Relaxed structures: R-3m Bi2Se3(0001) on P-3m1 Ge2Sb2Te5(0001)

1 cell of Bi2Se3(0001) on 1 of Ge2Sb2Te5(0001), with [11-20] along [11-20]; the film is strained by +2.3% and +2.3% in the plane and −2.3% along its normal. The learned potential PET-MAD placed the film on the substrate, for up to three pairs of terminations. DFT then relaxed up to 6 Å on each side of the interface, with the rest of the substrate held and the rest of the film rigid, and the same atoms of each slab alone.

The strained slab of R-3m Bi2Se3(0001) alone (6 Bi and 9 Se atoms), relaxed in r2SCAN+rVV10:
15
Lattice="4.2433 0 0 -2.1216 3.6748 0 0 0 40.32" pbc="T T F"
Se 2.071 1.221 7.258
Bi 2.074 3.669 8.758
Se -0.048 2.444 10.653
Bi 2.079 1.215 12.547
Se 2.079 3.665 14.057
Se -0.042 2.44 16.754
Bi 2.08 1.215 18.264
Se 2.079 3.666 20.161
Bi -0.042 2.44 22.059
Se 2.079 1.216 23.568
Se 2.08 3.665 26.265
Bi -0.042 2.44 27.775
Se 2.085 1.219 29.652
Bi 2.086 3.671 31.554
Se -0.034 2.447 33.039
